Relaxed structures from a DFT study of an O vacancy near the interface of SiO2 on Si(110)

They can include metastable forms and reference structures, such as a clean host or a free molecule. Learned potentials proposed many of the starting structures, and made any amorphous part.

A periodic cell (H6O72Si152), relaxed in r2SCAN:
230
Lattice="10.8886 0 0 0 11.5491 0 -0.1241 0.8352 31.0585" pbc="T T T"
Si 1.517 4.112 0.536
Si 1.491 0.331 0.62
Si 7.919 2.176 0.64
Si 7.959 6.099 0.614
Si 2.867 6.068 0.675
Si 1.44 7.913 0.685
Si 2.722 9.887 0.722
Si 2.897 2.217 0.78
Si 8.055 9.94 0.807
Si 6.621 0.228 0.854
Si 6.667 4.155 0.852
Si 6.681 8.048 0.855
Si 9.496 2.23 2.45
Si 0.026 4.146 2.446
Si 9.508 6.067 2.449
Si 0.008 0.328 2.506
Si 10.873 7.985 2.556
Si 9.534 9.938 2.621
Si 4.066 6.06 2.701
Si 3.989 9.909 2.712
Si 5.342 0.276 2.787
Si 4.045 2.233 2.805
Si 5.402 4.143 2.797
Si 5.377 8.014 2.777
Si 1.286 0.317 4.528
Si 8.18 2.231 4.478
Si 1.278 4.162 4.497
Si 8.181 6.075 4.473
Si 1.288 7.997 4.545
Si 6.809 0.307 4.604
Si 2.632 2.242 4.643
Si 6.827 4.154 4.624
Si 2.649 6.077 4.568
Si 6.819 8.004 4.609
Si 2.629 9.93 4.6
Si 8.174 9.935 4.568
Si 5.416 0.32 6.513
Si 10.848 0.318 6.484
Si 4.046 2.247 6.53
Si 9.488 2.239 6.455
Si 5.425 4.166 6.525
Si 10.842 4.168 6.458
Si 4.046 6.086 6.482
Si 9.485 6.091 6.455
Si 5.417 8.012 6.509
Si 10.847 8.01 6.493
Si 4.045 9.941 6.497
Si 9.496 9.94 6.511
Si 1.33 0.326 8.417
Si 6.76 0.327 8.446
Si 8.127 2.25 8.401
Si 1.322 4.174 8.399
Si 2.693 6.096 8.415
Si 8.124 6.101 8.399
Si 1.331 8.021 8.419
Si 6.758 8.024 8.444
Si 2.694 9.949 8.435
Si 8.123 9.95 8.43
Si 2.691 2.254 8.454
Si 6.765 4.174 8.458
Si 9.484 2.258 10.338
Si -0.039 4.183 10.335
Si 9.491 6.11 10.329
Si -0.034 0.337 10.35
Si 5.401 0.337 10.375
Si 4.039 2.263 10.391
Si 5.409 4.183 10.391
Si 4.044 6.104 10.35
Si -0.03 8.034 10.354
Si 5.405 8.033 10.375
Si 4.041 9.959 10.375
Si 9.492 9.96 10.351
Si 1.31 0.347 12.299
Si 6.763 0.348 12.296
Si 2.672 2.273 12.316
Si 8.135 2.263 12.285
Si 1.302 4.191 12.285
Si 6.775 4.189 12.318
Si 2.677 6.107 12.268
Si 8.137 6.115 12.268
Si 1.324 8.044 12.297
Si 6.777 8.044 12.296
Si 2.681 9.977 12.309
Si 8.135 9.977 12.28
Si 4.04 2.285 14.243
Si 9.455 2.268 14.241
Si 10.831 4.17 14.221
Si 4.05 6.111 14.18
Si 9.492 6.124 14.198
Si 5.384 8.049 14.204
Si -0.05 8.061 14.223
Si 4.054 9.988 14.238
Si 9.491 9.99 14.207
Si -0.028 11.925 14.246
Si 5.41 11.924 14.233
Si 5.421 4.186 14.263
Si 2.602 6.097 16.024
Si 8.072 6.131 16.081
Si 1.323 8.069 16.144
Si 8.057 9.989 16.079
Si 6.79 11.962 16.146
Si 2.762 2.305 16.224
Si 1.288 4.167 16.162
Si 6.806 4.168 16.198
Si 6.693 8.064 16.153
Si 2.678 9.996 16.16
Si 1.35 11.94 16.185
Si 8.251 2.281 16.278
Si 3.907 6.093 17.929
Si 9.485 6.11 17.93
Si 9.451 10.04 17.934
Si 5.203 8.029 18.023
Si 10.753 8.068 17.994
Si -0.072 4.142 18.102
Si 5.464 4.363 18.147
Si 3.966 10.072 18.143
Si 5.454 11.883 18.088
Si 10.812 11.953 18.058
Si 4.198 2.338 18.178
Si 9.388 2.272 18.37
O 2.988 6.041 19.298
O 8.535 6.263 19.32
O 8.549 10.072 19.337
H 3.286 2.307 19.362
O 0.929 4.34 19.439
O 6.078 7.676 19.432
O 0.832 11.629 19.424
O 6.371 11.638 19.449
O 6.274 4.813 19.58
O 3.095 10.259 19.551
Si 1.865 5.381 20.246
Si 7.548 5.477 20.27
Si 0.276 7.968 20.298
Si 1.739 10.675 20.347
Si 7.459 10.786 20.264
O 1.033 9.301 20.845
O 0.994 6.607 20.851
H 9.833 7.998 20.936
Si 6.152 8.093 20.959
O 8.309 4.355 21.127
O 6.737 9.569 21.11
O 8.121 11.773 21.361
O 2.587 4.621 21.48
O 7.198 6.84 21.629
O 4.757 7.947 21.746
O 1.976 11.442 21.745
O 3.031 2.136 22.314
O 5.003 3.881 22.36
Si 3.38 3.699 22.507
Si 8.795 4.444 22.664
O 9.336 5.986 22.82
Si 7.707 0.667 22.852
Si 2.126 0.957 22.935
O 6.641 1.874 22.877
O 9.943 3.427 23.065
Si 8.216 7.081 23.168
O 8.421 8.68 23.206
Si 4.514 8.163 23.339
Si 6.112 3.301 23.401
O 0.728 1.53 23.522
O 7.425 4.258 23.523
O 6.98 10.96 23.542
H 0.654 9.611 23.606
O 9.034 1.037 23.683
O 3.427 9.286 23.655
O 5.962 8.588 23.929
Si 10.201 2.107 23.987
O 4.055 6.748 23.972
O 2.986 4.018 24.055
Si 7.288 9.497 24.103
O 2.837 11.752 24.187
O 0.963 9.846 24.485
Si 2.532 10.222 24.643
O 7.854 6.747 24.723
O 5.386 3.233 24.852
Si 3.924 3.745 25.356
Si 3.58 6.619 25.528
O 10.096 2.507 25.555
O 1.985 6.872 25.624
O 7.712 9.692 25.648
O 10.257 7.122 25.901
Si 8.794 6.427 26.037
O 9.047 4.833 26.089
O 4.018 5.176 26.115
H 6.92 12.085 26.104
O 2.913 9.985 26.199
O 3.273 2.625 26.3
O 4.366 7.784 26.311
Si 6.9 10.726 26.642
Si 9.445 3.403 26.741
Si 0.783 7.027 26.693
O 5.393 10.191 26.74
Si 4.126 9.242 26.976
O 8.113 2.767 27.415
O 8.06 7.003 27.351
O 1.352 1.298 27.577
O 1.044 8.3 27.64
Si 2.636 2.261 27.732
O 0.822 5.765 27.682
O 10.467 3.565 27.985
O 7.516 10.721 28.132
O 9.857 11.976 28.338
O 2.166 3.634 28.46
O 9.721 9.369 28.509
O 3.715 1.473 28.647
Si 0.778 4.456 28.602
O 3.93 8.947 28.553
O 7.369 4.938 28.686
O 5.906 2.833 28.85
Si 7.432 3.34 28.777
Si 7.391 6.538 28.751
O 5.884 7.129 28.841
Si 0.404 9.154 28.84
Si 0.532 12.1 28.753
O 1.133 10.601 28.905
Si 8.937 10.739 28.866
Si 4.761 8.021 29.604
Si 4.786 2.057 29.71
O 8.274 6.988 30.048
O 8.284 2.912 30.098
O 0.654 1.313 30.178
O 0.551 4.846 30.154
O 0.533 8.484 30.3
O 3.722 7.059 30.394
O 8.793 10.861 30.46
O 5.517 0.9 30.567
O 5.527 9.009 30.622
H 3.536 10.715 30.635
O 3.991 3.049 30.709
H 5.574 5.047 30.785

A periodic cell (H6O72Si152), relaxed in r2SCAN:
230
Lattice="10.8886 0 0 0 11.5491 0 -0.1241 0.8352 31.0585" pbc="T T T"
Si 1.537 4.104 0.538
Si 1.512 0.326 0.608
Si 7.933 2.176 0.644
Si 7.974 6.099 0.617
Si 2.877 6.058 0.683
Si 1.449 7.91 0.673
Si 2.736 9.88 0.71
Si 6.638 0.224 0.85
Si 2.916 2.208 0.777
Si 6.681 4.153 0.845
Si 6.702 8.052 0.849
Si 8.082 9.945 0.8
Si 9.509 2.217 2.447
Si 0.035 4.133 2.435
Si 9.523 6.057 2.443
Si 0.019 0.314 2.49
Si 0.002 7.974 2.551
Si 9.548 9.924 2.619
Si 4.076 6.06 2.705
Si 4 9.899 2.701
Si 5.352 0.265 2.777
Si 4.061 2.224 2.798
Si 5.409 4.14 2.782
Si 5.393 8.011 2.771
Si 1.294 0.301 4.51
Si 8.187 2.215 4.465
Si 1.288 4.147 4.48
Si 8.19 6.062 4.456
Si 1.298 7.983 4.537
Si 6.82 0.289 4.59
Si 2.637 2.226 4.623
Si 6.837 4.141 4.603
Si 2.656 6.064 4.564
Si 6.829 7.99 4.602
Si 2.637 9.916 4.586
Si 8.184 9.918 4.558
Si 9.495 2.218 6.438
Si 10.846 4.149 6.433
Si 9.492 6.073 6.433
Si 5.421 0.299 6.491
Si 10.852 0.297 6.462
Si 4.052 2.226 6.503
Si 5.429 4.146 6.494
Si 4.053 6.066 6.471
Si 5.421 7.993 6.496
Si 10.852 7.991 6.479
Si 4.05 9.922 6.481
Si 9.502 9.919 6.498
Si 1.333 0.3 8.393
Si 6.764 0.3 8.419
Si 2.692 2.227 8.419
Si 8.128 2.225 8.377
Si 1.327 4.15 8.368
Si 6.768 4.15 8.419
Si 2.697 6.072 8.4
Si 8.123 6.079 8.365
Si 1.337 7.996 8.4
Si 6.759 8 8.431
Si 2.698 9.924 8.417
Si 8.123 9.923 8.41
Si -0.038 0.302 10.321
Si 5.406 0.303 10.344
Si 4.042 2.228 10.345
Si 9.488 2.227 10.31
Si 5.405 4.153 10.339
Si 10.845 4.158 10.292
Si 4.045 6.078 10.335
Si 9.486 6.085 10.29
Si -0.03 8.004 10.328
Si 9.494 9.924 10.324
Si 5.404 8.006 10.363
Si 4.042 9.929 10.358
Si 2.658 2.231 12.25
Si 8.129 2.228 12.25
Si 1.307 4.165 12.225
Si 8.127 6.089 12.219
Si 6.771 4.158 12.251
Si 2.675 6.087 12.251
Si 1.317 8.012 12.273
Si 6.763 8.019 12.294
Si 2.678 9.939 12.29
Si 8.147 9.926 12.257
Si 6.776 11.843 12.257
Si 1.304 11.852 12.265
Si 4.044 2.216 14.145
Si 5.378 4.152 14.15
Si 9.481 6.097 14.139
Si 9.49 2.232 14.179
Si -0.046 4.158 14.153
Si 4.055 6.105 14.162
Si -0.028 8.004 14.217
Si 5.384 8.039 14.226
Si 9.488 9.925 14.196
Si 4.007 9.955 14.248
Si -0.046 11.859 14.208
Si 5.404 11.864 14.171
Si 1.44 4.129 15.982
Si 6.746 4.149 16.045
Si 8.039 6.105 15.996
Si 2.75 2.191 16.093
Si 8.173 2.276 16.128
Si 2.728 6.067 16.091
Si 8.055 9.959 16.069
Si 6.758 11.908 16.093
Si 1.306 7.983 16.182
Si 6.677 8.04 16.201
Si 2.627 9.946 16.203
Si 1.269 11.905 16.174
Si 9.48 6.003 17.803
Si 0.13 4.238 17.86
Si 4.099 2.197 18.036
Si 5.514 4.065 18.047
Si 4.069 5.957 18.039
Si 10.663 8.023 18.003
Si 9.391 10.026 17.972
Si 5.422 11.804 18.029
Si 9.482 2.473 18.124
Si 10.76 11.937 18.127
Si 5.257 7.957 18.165
Si 3.948 9.987 18.18
O 8.593 5.507 19.122
H 3.198 2.23 19.228
O 6.575 3.86 19.317
O 0.974 4.387 19.286
O 3.121 5.926 19.384
O 8.486 10.067 19.355
O 6.406 11.723 19.353
Si 8.189 3.971 19.544
O 3.063 10.304 19.55
O 0.807 11.678 19.459
O 6.086 7.699 19.584
Si 1.874 5.354 20.228
Si 0.235 7.948 20.287
Si 7.405 10.842 20.265
Si 1.713 10.687 20.376
O 1.018 6.607 20.78
O 0.981 9.305 20.767
H 9.792 7.946 20.918
O 8.601 3.861 21.103
Si 6.083 8.187 21.118
O 6.635 9.711 21.127
O 8.097 11.885 21.29
O 2.403 4.515 21.492
O 4.597 8.224 21.779
O 1.939 11.442 21.772
O 6.937 7.177 22.068
O 4.894 3.952 22.275
O 3.045 2.097 22.374
Si 3.305 3.684 22.514
Si 8.798 4.523 22.565
O 9.171 6.109 22.616
O 6.528 1.945 22.743
Si 7.682 0.82 22.78
Si 2.058 0.967 22.967
Si 8.108 7.193 23.204
Si 6.059 3.395 23.268
O 10.001 3.748 23.299
O 7.366 4.343 23.321
O 0.673 1.653 23.442
Si 4.44 8.331 23.39
O 8.425 8.788 23.413
O 8.978 1.344 23.556
O 7.07 11.119 23.565
O 3.209 9.282 23.781
Si 10.198 2.295 23.988
O 4.113 6.854 23.992
O 5.828 8.899 24.018
O 2.945 4.051 24.06
Si 7.256 9.654 24.173
O 2.678 11.779 24.274
H 0.377 9.193 24.621
O 0.787 10.061 24.637
O 5.389 3.332 24.756
O 7.877 6.732 24.762
Si 2.385 10.263 24.773
Si 3.94 3.803 25.325
Si 3.618 6.69 25.531
O 10.13 2.493 25.6
O 2.014 6.945 25.634
O 7.621 9.855 25.738
O 10.297 7.133 25.897
Si 8.824 6.434 26.047
O 9.092 4.845 26.146
O 4.028 5.23 26.094
H 6.736 12.213 26.21
O 3.345 2.667 26.296
O 2.872 10.023 26.304
O 4.378 7.841 26.36
Si 0.811 7.015 26.709
Si 6.809 10.854 26.745
Si 9.479 3.403 26.768
O 5.335 10.264 26.947
Si 4.089 9.273 27.06
O 8.139 2.775 27.435
O 8.117 7.021 27.377
O 1.412 1.296 27.555
Si 2.691 2.268 27.709
O 0.874 5.731 27.658
O 1.018 8.281 27.678
O 10.499 3.546 28.021
O 7.511 10.869 28.201
O 9.898 12.024 28.336
O 2.209 3.621 28.469
O 9.705 9.422 28.504
O 3.762 1.471 28.629
Si 0.82 4.439 28.603
O 3.868 8.897 28.622
O 7.396 4.952 28.708
Si 0.577 12.116 28.731
Si 7.461 3.354 28.789
Si 7.422 6.552 28.757
Si 0.38 9.173 28.847
O 5.936 2.849 28.872
O 5.912 7.139 28.851
O 1.141 10.604 28.904
Si 8.955 10.811 28.874
Si 4.77 7.995 29.627
Si 4.814 2.055 29.706
O 8.312 2.92 30.112
O 0.592 4.856 30.149
O 8.301 6.999 30.061
O 0.709 1.33 30.159
O 0.497 8.508 30.314
O 3.774 7.003 30.435
O 8.855 10.908 30.48
O 5.537 0.894 30.566
O 5.528 9.003 30.635
H 3.555 10.714 30.628
O 4.009 3.035 30.71
H 5.594 5.036 30.774

A periodic cell (H6O72Si152, charge +2), relaxed in HSE06:
230
Lattice="10.8886 0 0 0 11.5491 0 -0.1241 0.8352 31.0585" pbc="T T T"
Si 1.504 0.322 0.646
Si 1.528 4.098 0.555
Si 7.96 6.093 0.649
Si 7.924 2.176 0.666
Si 2.872 6.059 0.688
Si 1.448 7.906 0.717
Si 2.908 2.207 0.804
Si 2.728 9.878 0.752
Si 8.051 9.938 0.819
Si 6.626 0.229 0.876
Si 6.671 4.149 0.88
Si 6.684 8.043 0.878
Si 0.007 0.323 2.519
Si 9.502 2.227 2.468
Si 0.027 4.141 2.456
Si 9.513 6.061 2.47
Si 10.873 7.981 2.576
Si 9.539 9.934 2.627
Si 4.069 6.055 2.714
Si 3.993 9.905 2.734
Si 5.341 0.272 2.804
Si 4.053 2.229 2.825
Si 5.401 4.141 2.817
Si 5.374 8.01 2.794
Si 1.286 0.315 4.532
Si 8.178 2.229 4.483
Si 1.278 4.159 4.499
Si 8.18 6.073 4.48
Si 6.814 0.304 4.61
Si 2.626 2.24 4.647
Si 6.83 4.153 4.635
Si 2.644 6.075 4.572
Si 1.289 7.995 4.554
Si 6.822 8.001 4.615
Si 2.624 9.929 4.61
Si 8.173 9.931 4.567
Si 5.41 0.32 6.506
Si 10.841 0.317 6.477
Si 4.044 2.247 6.526
Si 9.489 2.238 6.451
Si 5.418 4.166 6.522
Si 10.836 4.168 6.451
Si 4.045 6.085 6.477
Si 9.484 6.091 6.453
Si 5.411 8.012 6.504
Si 10.84 8.009 6.492
Si 4.044 9.941 6.495
Si 9.495 9.939 6.505
Si 1.327 0.327 8.399
Si 6.756 0.327 8.431
Si 2.682 2.255 8.441
Si 8.116 2.252 8.383
Si 1.319 4.177 8.382
Si 6.76 4.176 8.446
Si 2.685 6.098 8.402
Si 8.115 6.102 8.386
Si 1.327 8.023 8.407
Si 6.755 8.025 8.432
Si 2.686 9.949 8.422
Si 8.114 9.95 8.415
Si 5.388 0.337 10.348
Si 10.843 0.335 10.321
Si 9.483 2.259 10.307
Si 10.837 4.187 10.309
Si 4.038 6.109 10.329
Si 9.481 6.115 10.309
Si -0.04 8.035 10.334
Si 9.484 9.958 10.33
Si 4.034 2.264 10.369
Si 5.395 4.187 10.369
Si 5.396 8.035 10.355
Si 4.036 9.959 10.354
Si 8.102 2.266 12.229
Si 1.305 4.197 12.24
Si 2.67 6.115 12.241
Si 8.123 6.121 12.242
Si 1.309 0.347 12.252
Si 6.748 0.342 12.263
Si 2.663 2.274 12.287
Si 6.758 4.2 12.291
Si 1.317 8.046 12.269
Si 6.757 8.048 12.279
Si 2.673 9.974 12.281
Si 8.12 9.975 12.253
Si 9.484 2.274 14.131
Si 4.027 2.291 14.213
Si 5.4 4.194 14.229
Si 10.823 4.191 14.164
Si 4.03 6.116 14.159
Si 9.482 6.139 14.163
Si -0.051 8.064 14.191
Si 5.367 8.052 14.193
Si 4.028 9.996 14.215
Si 9.479 9.979 14.175
Si -0.044 11.91 14.184
Si 5.388 11.924 14.19
Si 2.594 6.119 16.02
Si 8.068 6.144 16.039
Si 8.143 2.291 16.099
Si 1.297 4.163 16.08
Si 1.296 8.078 16.124
Si 6.676 8.067 16.142
Si 8.06 9.978 16.05
Si 6.758 11.92 16.103
Si 1.363 11.966 16.085
Si 2.779 2.317 16.215
Si 6.761 4.222 16.176
Si 2.669 9.99 16.156
Si 9.811 2.272 17.745
Si 3.889 6.104 17.93
Si 9.42 6.177 17.925
Si 9.411 9.974 17.937
Si 5.189 8.035 18.013
Si 10.77 8.057 18.006
Si 0.006 11.778 18.024
Si -0.01 4.31 18.087
Si 3.974 10.091 18.127
Si 5.461 11.896 18.059
Si 4.206 2.348 18.171
Si 5.457 4.385 18.152
O 2.99 6.048 19.306
O 8.502 6.304 19.305
O 8.563 10.091 19.345
H 3.3 2.301 19.354
O 0.945 4.371 19.422
O 6.022 7.685 19.429
O 0.888 11.609 19.384
O 6.425 11.666 19.381
O 3.156 10.306 19.549
O 6.292 4.827 19.551
Si 1.885 5.396 20.275
Si 7.518 5.543 20.295
Si 0.291 7.974 20.319
Si 7.447 10.791 20.261
Si 1.797 10.675 20.356
O 1.107 9.286 20.773
O 0.987 6.604 20.855
H 9.853 8.045 20.952
Si 6.113 8.095 20.962
O 8.325 4.385 21.074
O 6.709 9.574 21.065
O 8.095 11.807 21.332
O 2.573 4.606 21.486
O 7.16 6.824 21.576
O 1.971 11.47 21.722
O 4.733 7.969 21.762
O 3.001 2.131 22.319
O 4.976 3.862 22.343
Si 3.362 3.683 22.528
Si 8.769 4.447 22.632
Si 7.694 0.673 22.846
O 9.311 5.99 22.794
Si 2.093 0.955 22.945
O 6.645 1.891 22.869
O 9.89 3.413 23.042
Si 8.222 7.075 23.224
O 8.383 8.668 23.185
Si 6.091 3.309 23.39
Si 4.487 8.173 23.363
O 0.697 1.548 23.498
O 7.382 4.301 23.46
O 6.959 10.951 23.489
O 9.021 1.024 23.67
O 3.399 9.288 23.687
O 5.953 8.581 23.923
Si 10.173 2.105 23.986
O 4.03 6.756 23.981
O 2.98 4.012 24.066
Si 7.265 9.505 24.094
O 2.796 11.75 24.19
O 0.934 9.99 24.463
H 0.519 9.164 24.708
Si 2.515 10.231 24.682
O 5.384 3.247 24.841
O 7.894 6.752 24.769
Si 3.922 3.744 25.369
O 10.068 2.512 25.544
Si 3.585 6.625 25.547
O 7.716 9.722 25.618
O 1.992 6.894 25.666
O 10.29 7.128 25.938
O 9.075 4.836 26.117
O 4.016 5.177 26.114
Si 8.826 6.425 26.094
H 6.904 12.098 26.085
O 2.942 9.973 26.219
O 3.286 2.619 26.306
O 4.392 7.782 26.311
Si 6.911 10.745 26.637
O 5.419 10.183 26.75
Si 9.455 3.397 26.761
Si 0.805 7.006 26.76
Si 4.158 9.233 26.994
O 8.127 2.773 27.443
O 8.091 7.004 27.396
O 1.387 1.275 27.602
Si 2.663 2.247 27.746
O 0.844 5.741 27.72
O 1.044 8.289 27.689
O 10.498 3.543 27.983
O 7.554 10.744 28.107
O 9.89 11.975 28.366
O 2.19 3.616 28.47
O 9.733 9.376 28.538
O 3.756 1.474 28.65
Si 0.8 4.422 28.627
O 3.961 8.928 28.563
O 7.393 4.938 28.709
Si 7.45 3.343 28.81
Si 7.407 6.533 28.791
Si 0.562 12.089 28.781
O 5.927 2.842 28.887
O 5.901 7.116 28.868
Si 0.407 9.153 28.885
O 1.151 10.588 28.941
Si 8.952 10.75 28.878
Si 4.776 8.005 29.627
Si 4.803 2.059 29.732
O 8.298 2.922 30.131
O 8.281 6.978 30.09
O 0.684 1.303 30.202
O 0.571 4.809 30.175
O 0.528 8.487 30.342
O 3.728 7.055 30.413
O 8.766 10.867 30.465
O 5.527 0.904 30.592
O 5.534 8.992 30.646
O 3.991 3.035 30.729
H 3.55 10.706 30.671
H 5.578 5.04 30.814

A periodic cell (H6O72Si152, charge +1, net moment 1 μB), relaxed in HSE06:
230
Lattice="10.8886 0 0 0 11.5491 0 -0.1241 0.8352 31.0585" pbc="T T T"
Si 1.505 0.324 0.648
Si 1.528 4.102 0.55
Si 7.964 6.096 0.64
Si 7.928 2.179 0.664
Si 2.875 6.061 0.687
Si 1.45 7.908 0.716
Si 2.909 2.21 0.802
Si 2.73 9.88 0.754
Si 8.052 9.941 0.819
Si 6.625 0.233 0.875
Si 6.675 4.152 0.878
Si 6.686 8.044 0.874
Si 0.01 0.325 2.522
Si 9.503 2.228 2.469
Si 0.03 4.143 2.455
Si 9.514 6.063 2.467
Si 10.876 7.982 2.576
Si 9.54 9.935 2.627
Si 4.071 6.056 2.714
Si 3.996 9.906 2.736
Si 5.344 0.275 2.804
Si 4.055 2.232 2.823
Si 5.406 4.143 2.817
Si 5.379 8.011 2.793
Si 1.289 0.316 4.536
Si 8.182 2.23 4.486
Si 1.28 4.161 4.501
Si 8.184 6.074 4.481
Si 6.816 0.305 4.612
Si 2.631 2.242 4.649
Si 6.833 4.154 4.637
Si 2.649 6.075 4.574
Si 1.291 7.995 4.556
Si 6.825 8.002 4.617
Si 2.628 9.929 4.613
Si 8.177 9.933 4.57
Si 5.415 0.32 6.511
Si 10.846 0.318 6.483
Si 4.048 2.247 6.529
Si 9.491 2.239 6.457
Si 5.423 4.166 6.527
Si 10.841 4.168 6.456
Si 4.048 6.086 6.481
Si 9.487 6.091 6.457
Si 5.417 8.012 6.508
Si 10.845 8.009 6.496
Si 4.048 9.941 6.499
Si 9.498 9.94 6.51
Si 1.331 0.327 8.409
Si 6.76 0.328 8.437
Si 2.688 2.255 8.447
Si 8.123 2.252 8.392
Si 1.323 4.176 8.39
Si 2.691 6.097 8.407
Si 8.12 6.102 8.392
Si 1.332 8.023 8.414
Si 6.758 8.025 8.438
Si 2.692 9.949 8.429
Si 8.119 9.95 8.421
Si 6.764 4.176 8.453
Si -0.04 0.337 10.333
Si 9.485 2.26 10.32
Si 10.845 4.186 10.319
Si 4.042 6.108 10.338
Si 9.488 6.112 10.316
Si -0.036 8.036 10.34
Si 9.489 9.96 10.337
Si 5.395 0.338 10.358
Si 4.037 2.264 10.378
Si 5.403 4.186 10.379
Si 5.401 8.035 10.363
Si 4.039 9.96 10.363
Si 2.671 6.113 12.248
Si 8.132 6.119 12.248
Si 1.308 0.349 12.273
Si 6.757 0.347 12.273
Si 2.665 2.275 12.295
Si 8.121 2.266 12.252
Si 1.302 4.195 12.26
Si 6.769 4.196 12.301
Si 1.319 8.046 12.276
Si 6.771 8.046 12.28
Si 2.674 9.977 12.288
Si 8.128 9.978 12.26
Si 4.03 2.29 14.219
Si 9.468 2.273 14.183
Si 5.404 4.194 14.234
Si 10.825 4.184 14.189
Si 4.04 6.119 14.159
Si 9.488 6.134 14.173
Si -0.051 8.065 14.199
Si 5.38 8.052 14.187
Si 4.045 9.987 14.211
Si 9.485 9.986 14.184
Si -0.036 11.919 14.213
Si 5.393 11.924 14.197
Si 2.6 6.113 16.01
Si 8.067 6.141 16.049
Si 1.297 4.175 16.112
Si 1.309 8.075 16.123
Si 6.682 8.066 16.139
Si 2.683 9.989 16.14
Si 8.056 9.983 16.056
Si 1.371 11.943 16.122
Si 6.766 11.937 16.106
Si 2.768 2.314 16.209
Si 8.17 2.29 16.156
Si 6.773 4.203 16.173
Si 3.893 6.101 17.921
Si 9.446 6.151 17.917
Si 9.431 10.007 17.925
Si 9.611 2.271 18.022
Si 5.193 8.033 18.011
Si 10.758 8.064 17.987
Si -0.014 11.842 18.015
Si -0.03 4.255 18.073
Si 5.456 4.38 18.137
Si 3.974 10.084 18.119
Si 5.457 11.891 18.054
Si 4.204 2.345 18.159
H 3.3 2.304 19.346
O 2.988 6.039 19.295
O 8.511 6.296 19.301
O 8.561 10.097 19.333
O 0.929 4.365 19.421
O 6.036 7.677 19.43
O 0.86 11.615 19.392
O 6.404 11.66 19.392
O 6.286 4.823 19.55
O 3.135 10.3 19.531
Si 7.45 10.796 20.248
Si 1.87 5.391 20.253
Si 7.526 5.525 20.271
Si 0.288 7.976 20.294
Si 1.776 10.677 20.335
O 0.99 6.609 20.842
O 1.092 9.288 20.776
H 9.851 8.036 20.935
Si 6.126 8.1 20.955
O 8.316 4.377 21.077
O 6.721 9.575 21.068
O 8.09 11.804 21.335
O 2.564 4.611 21.478
O 7.172 6.832 21.594
O 1.978 11.46 21.714
O 4.746 7.971 21.76
O 2.991 2.132 22.32
O 4.967 3.863 22.341
Si 3.35 3.687 22.513
Si 8.768 4.445 22.628
Si 7.683 0.671 22.84
O 9.311 5.985 22.795
Si 2.085 0.947 22.93
O 6.624 1.882 22.871
O 9.893 3.416 23.044
Si 8.206 7.072 23.189
O 8.387 8.668 23.186
Si 6.083 3.307 23.383
Si 4.494 8.175 23.355
O 0.687 1.533 23.491
O 7.382 4.286 23.461
O 6.957 10.951 23.499
O 9.004 1.033 23.674
O 3.4 9.284 23.683
O 5.95 8.586 23.934
Si 10.168 2.104 23.978
O 4.032 6.759 23.977
O 2.971 4.017 24.056
Si 7.27 9.502 24.091
O 2.785 11.751 24.188
H 0.567 9.092 24.544
O 0.934 9.972 24.466
O 7.882 6.748 24.745
Si 2.515 10.23 24.672
O 5.376 3.253 24.837
Si 3.912 3.748 25.355
O 10.072 2.511 25.54
Si 3.576 6.628 25.538
O 7.721 9.718 25.619
O 1.983 6.906 25.65
O 10.28 7.125 25.927
O 9.065 4.836 26.107
O 3.998 5.179 26.109
Si 8.812 6.425 26.067
H 6.901 12.095 26.083
O 2.947 9.98 26.212
O 3.279 2.623 26.299
O 4.381 7.777 26.315
Si 6.914 10.74 26.632
Si 0.796 7.012 26.744
Si 9.454 3.4 26.75
O 5.423 10.175 26.754
Si 4.155 9.233 26.989
O 8.13 2.774 27.441
O 8.081 7.001 27.377
O 1.387 1.277 27.602
Si 2.663 2.251 27.739
O 0.848 5.745 27.705
O 1.037 8.289 27.683
O 10.496 3.553 27.975
O 7.555 10.748 28.104
O 9.891 11.977 28.365
O 2.188 3.62 28.464
O 9.731 9.377 28.542
O 3.758 1.48 28.643
Si 0.8 4.43 28.617
O 3.957 8.932 28.56
O 7.392 4.94 28.705
Si 7.453 3.346 28.806
Si 7.406 6.536 28.778
Si 0.564 12.089 28.78
O 5.93 2.844 28.885
O 5.899 7.118 28.862
Si 0.407 9.154 28.881
O 1.151 10.588 28.936
Si 8.952 10.753 28.877
Si 4.775 8.009 29.622
Si 4.804 2.063 29.728
O 8.301 2.925 30.128
O 8.28 6.982 30.077
O 0.686 1.301 30.202
O 0.574 4.819 30.165
O 0.532 8.488 30.338
O 3.73 7.058 30.41
O 8.765 10.873 30.463
O 5.527 0.908 30.589
O 5.537 8.995 30.64
O 3.99 3.039 30.723
H 3.548 10.709 30.67
H 5.582 5.04 30.811
